Relaxed structures: In0.1875Ga0.8125As/In0.125Al0.875P on GaAs(001)

Each layer is strained to the substrate's lattice, and an alloy is one quasirandom cell.

A superlattice of the two layers (Al20As24Ga20In8P24), relaxed in r2SCAN:
96
Lattice="7.9917 0 0 0 7.9917 0 0 0 33.5397" pbc="T T T"
Ga 3.974 7.969 0.727
Ga 0.022 4.016 0.761
Ga 3.977 4.012 0.764
In 0.019 7.965 0.76
As 2.016 4.021 2.209
As 5.978 3.998 2.164
As 5.878 7.989 2.229
As 2.113 7.971 2.273
Ga 2.053 2.013 3.619
Ga 5.939 2.011 3.609
Ga 5.937 5.979 3.613
Ga 2.052 5.981 3.663
As 7.989 1.997 4.918
As 7.978 5.995 4.935
As 3.999 2.01 5.126
As 4.007 5.983 5.142
Ga 3.999 0.003 6.567
In 7.987 0.005 6.554
Ga 3.999 3.993 6.563
In 7.987 3.991 6.555
As 2.086 0 8.085
As 5.903 0.002 8.091
As 2.101 3.996 8.07
As 5.889 3.994 8.076
Ga 2.051 2.008 9.485
Ga 5.94 2.008 9.487
Ga 2.051 5.984 9.486
Ga 5.94 5.984 9.488
As 7.99 2.082 10.817
As 7.991 5.911 10.823
As 3.997 1.985 10.968
As 3.996 6.006 10.973
Ga 7.988 3.992 12.33
Ga 3.997 0.004 12.409
In 7.986 0.004 12.359
Ga 3.998 3.992 12.354
As 2.006 3.986 13.755
As 5.984 3.992 13.771
As 2.076 0.012 13.89
As 5.911 0.004 13.906
Ga 2.029 5.955 15.206
Ga 5.955 5.954 15.245
Ga 2.031 2.039 15.251
Ga 5.958 2.038 15.259
As 0.002 2.104 16.614
As 0.017 5.889 16.569
As 3.992 2.02 16.734
As 3.969 5.971 16.691
Al 0.021 4.019 18.117
Al 3.976 4.016 18.149
In 0.025 7.972 18.092
Al 3.972 7.972 18.116
P 6.003 4.102 19.403
P 1.992 4 19.5
P 5.9 7.888 19.469
P 2.092 0 19.567
In 5.983 2.012 20.843
Al 2.011 2.01 20.857
Al 2.011 5.985 20.858
Al 5.982 5.983 20.851
P 0 5.996 22.173
P 3.997 5.982 22.194
P 0.096 1.997 22.253
P 3.901 2.006 22.274
Al 0.016 4.011 23.529
Al 3.984 4.009 23.532
Al 0.015 7.978 23.531
Al 3.983 7.977 23.535
P 5.997 0.001 24.843
P 2.01 4.007 24.848
P 5.985 3.995 24.825
P 1.997 7.983 24.866
Al 2.012 2.009 26.165
Al 5.982 2.008 26.161
Al 2.011 5.985 26.159
Al 5.98 5.984 26.155
P 0.001 2.089 27.443
P 0.009 5.902 27.418
P 3.997 1.987 27.517
P 3.985 6.004 27.491
Al 0.018 4.011 28.833
Al 3.985 4.01 28.808
In 0.021 7.978 28.86
Al 3.981 7.976 28.857
P 5.982 4.094 30.092
P 2.02 3.996 30.176
P 5.895 7.893 30.232
P 2.101 0.001 30.315
Al 2.03 2.039 31.569
In 5.965 2.04 31.572
Al 5.964 5.949 31.563
Al 2.027 5.954 31.563
P 0.001 5.89 32.832
P 0.104 2.097 32.927
P 3.993 5.966 32.927
P 3.895 2.016 33.019
